Relaxed structures from a DFT study of one Ag atom on free-standing monolayer 1H-WS2 with one W vacancy

They can include metastable forms and reference structures, such as a clean host or a free molecule. Learned potentials proposed many of the starting structures, and made any amorphous part.

A slab (S54W26), relaxed in r2SCAN+rVV10:
80
Lattice="14.2655 8.2362 0 -14.2655 8.2362 0 0 0 17" pbc="T T F"
S 0.004 1.939 6.825
S 4.732 4.537 6.813
S -4.753 4.562 6.823
S -1.59 4.64 6.803
S 1.591 4.604 6.815
S -6.351 7.3 6.831
S -3.173 7.34 6.806
S 3.169 7.338 6.804
S 6.32 7.309 6.806
S 9.45 7.288 6.803
S 0.007 7.356 6.802
S -7.952 10.031 6.826
S 11.154 10.03 6.838
S -4.773 10.054 6.804
S -1.566 10.101 6.813
S 1.6 10.103 6.826
S 4.766 10.082 6.831
S 7.935 10.067 6.823
S -6.369 12.784 6.802
S -3.194 12.788 6.815
S -1.68 15.495 6.825
S -9.554 7.288 6.893
S -11.17 9.957 6.899
S 6.323 12.819 6.87
S 0.055 12.926 6.899
S 3.174 12.861 6.893
W -1.521 2.821 8.364
W 1.571 2.805 8.415
W -6.323 5.478 8.404
W -3.176 5.514 8.375
W 0.003 5.533 8.37
W 3.171 5.511 8.371
W 6.317 5.471 8.366
W 11.06 8.139 8.364
W -7.917 8.22 8.414
W -4.759 8.236 8.375
W 4.751 8.235 8.375
W 7.9 8.225 8.375
W -1.582 8.261 8.366
W 1.59 8.258 8.374
W -9.53 10.948 8.391
W -6.359 10.962 8.374
W -3.19 10.966 8.371
W 0.016 11.011 8.391
W 3.186 10.978 8.414
W 6.357 10.969 8.404
W 9.54 10.961 8.379
W -4.793 13.699 8.37
W -1.647 13.705 8.415
S 0.843 15.983 8.399
W -11.035 8.149 8.535
W 1.688 13.714 8.535
W 4.753 13.725 8.472
S 0.003 1.951 9.949
S -4.726 4.554 9.949
S -1.585 4.637 9.938
S 1.59 4.646 9.948
S 4.742 4.563 9.935
S -3.163 7.343 9.934
S 3.168 7.333 9.939
S 6.322 7.299 9.934
S 9.455 7.285 9.938
S -0.001 7.354 9.934
S 7.956 10.047 9.949
S 11.167 10.022 9.897
S -4.77 10.058 9.939
S -1.583 10.08 9.935
S -6.372 12.791 9.934
S -3.231 12.767 9.948
S -1.691 15.49 9.949
S 3.147 1.843 9.986
S -6.31 7.312 9.96
S 4.776 10.04 9.96
S -7.93 10.066 9.955
S 1.58 10.066 9.955
S -0.025 12.821 9.986
S 6.379 12.786 9.985
S -9.431 7.321 10.063
S 3.207 12.738 10.063
S 1.695 15.491 10.198

A slab (S54W26), relaxed in r2SCAN+rVV10:
80
Lattice="14.2655 8.2362 0 -14.2655 8.2362 0 0 0 17" pbc="T T F"
S 3.228 1.866 6.897
S -7.926 4.578 6.946
S -4.762 4.581 6.938
S -1.598 4.631 6.893
S 1.593 4.604 6.911
S 4.76 4.597 6.939
S 7.907 4.567 6.93
S -9.483 7.317 6.911
S -6.332 7.316 6.926
S -3.179 7.335 6.931
S 0 7.322 6.946
S 3.169 7.333 6.927
S 6.326 7.321 6.931
S 9.453 7.301 6.932
S 11.069 10.045 6.937
S -7.906 10.063 6.939
S -4.764 10.056 6.931
S -1.591 10.055 6.932
S 1.585 10.061 6.938
S 4.761 10.054 6.931
S 7.911 10.069 6.931
S -3.218 12.774 6.932
S -0.033 12.802 6.937
S 3.21 12.775 6.893
S 12.581 7.265 6.958
S -0.029 1.612 7.457
S 1.38 15.644 7.456
W 1.74 2.842 8.5
W 4.777 2.76 8.5
W -1.727 2.907 8.5
W -9.521 5.496 8.5
W -6.336 5.5 8.5
W -3.175 5.517 8.5
W -0.002 5.482 8.5
W 3.164 5.523 8.5
W 6.338 5.498 8.5
W 9.477 5.473 8.5
W -7.902 8.217 8.5
W -4.762 8.234 8.5
W -1.596 8.237 8.5
W 1.593 8.238 8.5
W 4.749 8.234 8.5
W 7.893 8.238 8.5
W 11.025 8.189 8.5
W -10.936 8.325 8.5
W -6.336 10.978 8.5
W -3.186 10.956 8.5
W -0.015 10.969 8.5
W 3.189 10.967 8.5
W 6.334 10.974 8.5
W 9.491 10.977 8.5
W 1.652 13.526 8.5
W -1.663 13.692 8.5
S -0.029 1.613 9.545
S 1.38 15.644 9.544
S 12.581 7.265 10.042
S 3.229 1.866 10.103
S -7.925 4.578 10.054
S -4.762 4.581 10.061
S -1.598 4.632 10.107
S 1.593 4.604 10.089
S 4.76 4.597 10.06
S 7.907 4.567 10.069
S -9.483 7.316 10.088
S -6.332 7.316 10.073
S -3.179 7.335 10.069
S 0 7.323 10.054
S 3.169 7.333 10.073
S 6.326 7.321 10.068
S 9.452 7.301 10.068
S 11.069 10.045 10.063
S -7.906 10.063 10.06
S -4.764 10.056 10.068
S -1.591 10.055 10.068
S 1.585 10.061 10.061
S 4.761 10.055 10.069
S 7.911 10.069 10.068
S -3.218 12.774 10.068
S -0.033 12.802 10.063
S 3.211 12.775 10.107

A slab (S54W26), relaxed in r2SCAN+rVV10:
80
Lattice="14.2655 8.2362 0 -14.2655 8.2362 0 0 0 17" pbc="T T F"
S -3.181 1.848 6.935
S -0.041 1.947 6.945
S -4.77 4.581 6.934
S -1.616 4.64 6.932
S 1.572 4.621 6.936
S 4.731 4.553 6.935
S 7.914 4.571 6.949
S -9.48 7.29 6.937
S -6.345 7.316 6.935
S -3.191 7.342 6.93
S -0.016 7.343 6.931
S 3.162 7.322 6.934
S 6.325 7.3 6.933
S 9.489 7.307 6.906
S 4.762 10.042 6.93
S -7.959 10.06 6.935
S -4.783 10.066 6.933
S -1.606 10.067 6.939
S 1.581 10.055 6.933
S 7.914 10.052 6.94
S -3.195 12.803 6.906
S 0.009 12.796 6.934
S 3.208 12.757 6.933
S 6.35 12.791 6.932
S 1.661 15.467 6.949
S 3.095 1.789 6.965
S 12.998 7.506 7.468
W 4.714 2.724 8.5
W -4.768 2.751 8.5
W -1.605 2.822 8.499
W 1.508 2.8 8.499
W -6.346 5.485 8.5
W -3.2 5.525 8.5
W -0.02 5.529 8.499
W 3.166 5.5 8.5
W 6.314 5.477 8.5
W 9.522 5.499 8.5
W -11.09 8.145 8.5
W -7.922 8.231 8.5
W -4.77 8.243 8.5
W -1.605 8.245 8.499
W 1.576 8.237 8.499
W 4.752 8.223 8.5
W 7.909 8.213 8.5
W 10.958 8.274 8.5
W 3.183 10.942 8.5
W -6.367 10.969 8.5
W -3.201 10.982 8.5
W -0.003 10.97 8.499
W 6.336 10.963 8.5
W -1.622 13.592 8.5
W 1.638 13.674 8.501
W 4.776 13.694 8.5
S 12.998 7.506 9.532
S 3.095 1.788 10.035
S -3.18 1.848 10.065
S -0.041 1.945 10.051
S -4.769 4.581 10.066
S -1.616 4.64 10.067
S 1.572 4.621 10.063
S 4.731 4.553 10.065
S 7.914 4.571 10.051
S -9.48 7.29 10.064
S -6.345 7.317 10.065
S -3.19 7.342 10.069
S -0.015 7.343 10.067
S 3.162 7.322 10.065
S 6.325 7.3 10.067
S 9.489 7.307 10.094
S 4.762 10.042 10.07
S -7.959 10.06 10.065
S -4.783 10.066 10.067
S -1.606 10.067 10.06
S 1.58 10.054 10.066
S 7.914 10.052 10.061
S -3.194 12.803 10.094
S 0.008 12.795 10.065
S 3.208 12.756 10.068
S 6.35 12.79 10.068
S 1.663 15.466 10.055

A slab (AgS54W26, net moment 1 μB), relaxed in r2SCAN+rVV10:
81
Lattice="14.2655 8.2362 0 -14.2655 8.2362 0 0 0 17" pbc="T T F"
S 1.724 15.471 5.921
S -3.135 1.821 6.039
S 3.106 1.807 6.03
S -7.887 4.558 5.978
S -4.734 4.571 6.003
S -1.584 4.583 6.043
S 1.577 4.6 6.034
S 4.73 4.568 5.999
S 7.894 4.568 5.985
S -9.455 7.3 5.973
S -6.32 7.312 5.984
S -3.162 7.333 5.995
S -0.002 7.334 6.005
S 3.163 7.331 5.998
S 6.327 7.31 5.991
S 9.481 7.315 5.997
S 12.607 7.285 5.984
S -7.952 10.068 5.986
S -4.775 10.063 5.983
S -1.587 10.084 5.982
S 1.581 10.08 5.983
S 4.776 10.052 5.985
S 7.946 10.061 5.997
S -3.224 12.787 5.975
S 3.238 12.763 5.963
S -0.003 12.873 5.98
S 0.005 1.721 6.244
W -9.468 5.469 7.536
W 9.476 5.475 7.55
W -11.057 8.162 7.547
W -7.901 8.233 7.544
W -6.363 10.977 7.549
W -3.188 10.974 7.545
W -0.004 11.02 7.534
W 3.188 10.965 7.544
W 1.674 13.742 7.493
W -1.669 13.771 7.522
W -4.744 2.743 7.575
W 4.728 2.736 7.562
W -1.59 2.768 7.633
W 1.535 2.789 7.605
W -6.324 5.484 7.555
W -3.181 5.52 7.575
W -0.002 5.526 7.592
W 3.178 5.514 7.575
W 6.321 5.481 7.558
W -4.754 8.242 7.553
W 4.756 8.236 7.557
W 7.903 8.228 7.558
W 11.069 8.212 7.579
W -1.585 8.263 7.56
W 1.581 8.26 7.56
W 6.357 10.973 7.552
S 0.009 12.899 9.048
S -7.905 4.564 9.117
S -4.756 4.581 9.134
S 4.748 4.565 9.13
S 7.902 4.562 9.119
S -12.601 7.289 9.055
S -9.455 7.292 9.105
S -6.329 7.319 9.117
S 6.327 7.311 9.125
S 9.465 7.298 9.121
S 12.62 7.291 9.096
S -3.172 7.358 9.128
S -0.003 7.368 9.136
S 3.169 7.353 9.129
S -11.127 10.024 9.111
S -7.941 10.059 9.115
S -4.772 10.07 9.113
S -1.58 10.107 9.11
S 1.575 10.104 9.109
S 4.768 10.065 9.117
S 7.925 10.058 9.126
S -3.204 12.797 9.106
S 3.207 12.795 9.093
S -0.01 1.864 9.237
S -1.606 4.636 9.158
S 1.598 4.636 9.156
S 11.084 10.048 9.153
Ag -0.022 3.451 11.079

A slab (AgS54W26, net moment 1 μB), relaxed in r2SCAN+rVV10:
81
Lattice="14.2655 8.2362 0 -14.2655 8.2362 0 0 0 17" pbc="T T F"
S -0.015 1.981 6.84
S -7.897 4.558 6.847
S -4.747 4.579 6.843
S -1.6 4.639 6.846
S 7.89 4.56 6.849
S -12.485 7.207 6.842
S -6.322 7.316 6.849
S 6.314 7.301 6.846
S 9.447 7.3 6.846
S 12.542 7.257 6.84
S -3.167 7.352 6.845
S -0.005 7.358 6.849
S 4.767 10.052 6.849
S 7.925 10.056 6.843
S -3.167 1.828 6.854
S 1.585 4.631 6.856
S 4.728 4.556 6.856
S -9.446 7.297 6.876
S 3.157 7.337 6.852
S -11.152 10.024 6.905
S -7.952 10.063 6.857
S -4.776 10.068 6.852
S -1.582 10.098 6.856
S 1.574 10.09 6.857
S -3.219 12.783 6.857
S 3.222 12.768 6.876
S 0.008 12.881 6.905
W -4.757 2.745 8.406
W 4.727 2.732 8.429
W -1.606 2.818 8.406
W 1.523 2.817 8.424
W -9.453 5.457 8.431
W -6.322 5.483 8.414
W -3.179 5.527 8.412
W -0.007 5.538 8.417
W 3.168 5.515 8.421
W 6.312 5.476 8.417
W 9.464 5.472 8.417
W -7.887 8.233 8.424
W -4.752 8.243 8.414
W 4.75 8.229 8.414
W 7.888 8.225 8.412
W 11.021 8.217 8.407
W -1.587 8.267 8.417
W 1.577 8.261 8.419
W 3.191 10.948 8.424
W -6.366 10.975 8.419
W -3.193 10.97 8.421
W -0.004 11.012 8.429
W 6.355 10.968 8.414
W -1.679 13.743 8.425
W -11.032 8.153 8.46
W 1.687 13.712 8.46
Ag -14.115 8.148 8.732
S -3.173 1.831 9.958
S 3.123 1.811 9.976
S -0.026 2.026 10.044
S -7.881 4.549 9.99
S -4.745 4.575 9.976
S -1.606 4.639 9.979
S 1.584 4.644 9.987
S 4.733 4.567 9.988
S 7.89 4.563 9.985
S 12.497 7.244 10.044
S -9.406 7.288 9.999
S -6.311 7.311 9.984
S -3.169 7.347 9.982
S 3.161 7.34 9.984
S 6.317 7.305 9.982
S 9.444 7.306 9.98
S -0.007 7.357 9.985
S 4.777 10.045 9.984
S -7.943 10.064 9.99
S -4.777 10.063 9.984
S -1.589 10.089 9.988
S 1.578 10.081 9.99
S 7.931 10.056 9.976
S 3.25 12.737 9.999
S -3.23 12.778 9.988
S -0.008 12.861 9.976
S -12.375 7.144 10.16

A slab (S54W26), relaxed in r2SCAN+rVV10:
80
Lattice="14.2655 8.2362 0 -14.2655 8.2362 0 0 0 17" pbc="T T F"
S -3.127 1.805 6.945
S -0.004 1.921 6.925
S -7.903 4.562 6.927
S -4.741 4.566 6.927
S -1.59 4.628 6.929
S 1.585 4.624 6.932
S 4.734 4.563 6.929
S 7.895 4.56 6.926
S -12.623 7.287 6.949
S -9.474 7.301 6.936
S -6.33 7.309 6.928
S -3.169 7.342 6.928
S 3.163 7.341 6.928
S 6.322 7.308 6.927
S 9.461 7.298 6.929
S 12.599 7.278 6.924
S -0.002 7.354 6.926
S -7.949 10.058 6.93
S -4.777 10.061 6.928
S -1.585 10.09 6.929
S 1.58 10.09 6.93
S 4.77 10.062 6.928
S 7.94 10.058 6.927
S -3.213 12.787 6.932
S 3.205 12.789 6.936
S 3.119 1.802 6.959
S -0.002 12.87 6.959
W -4.733 2.731 8.49
W 4.727 2.731 8.497
W -1.536 2.792 8.485
W 1.53 2.792 8.498
W -9.478 5.471 8.497
W -6.324 5.478 8.493
W -3.178 5.514 8.493
W -0.003 5.532 8.493
W 3.172 5.514 8.494
W 6.318 5.478 8.494
W 9.472 5.471 8.493
W -11.084 8.169 8.504
W -7.907 8.23 8.495
W -4.758 8.237 8.493
W 4.752 8.237 8.493
W 7.901 8.23 8.493
W 11.079 8.169 8.485
W -1.586 8.261 8.494
W 1.58 8.261 8.494
W -6.365 10.972 8.494
W -3.19 10.967 8.493
W -0.003 11.012 8.496
W 3.184 10.968 8.495
W 6.359 10.973 8.493
W -1.654 13.75 8.497
W 1.648 13.75 8.504
S -3.123 1.802 10.027
S 3.121 1.806 10.041
S -0.004 12.866 10.04
S -0.001 1.908 10.051
S -7.9 4.56 10.062
S -4.74 4.562 10.057
S -1.59 4.621 10.054
S 1.584 4.627 10.056
S 4.735 4.565 10.06
S 7.896 4.561 10.061
S -12.599 7.273 10.076
S -9.466 7.298 10.06
S -6.327 7.308 10.06
S -3.169 7.34 10.059
S 3.163 7.341 10.059
S 6.323 7.309 10.059
S 9.467 7.301 10.053
S 12.61 7.282 10.051
S -0.003 7.353 10.061
S -7.947 10.058 10.06
S -4.776 10.061 10.059
S -1.587 10.088 10.059
S 1.581 10.088 10.06
S 4.772 10.061 10.059
S 7.943 10.058 10.057
S -3.215 12.786 10.056
S 3.211 12.784 10.06
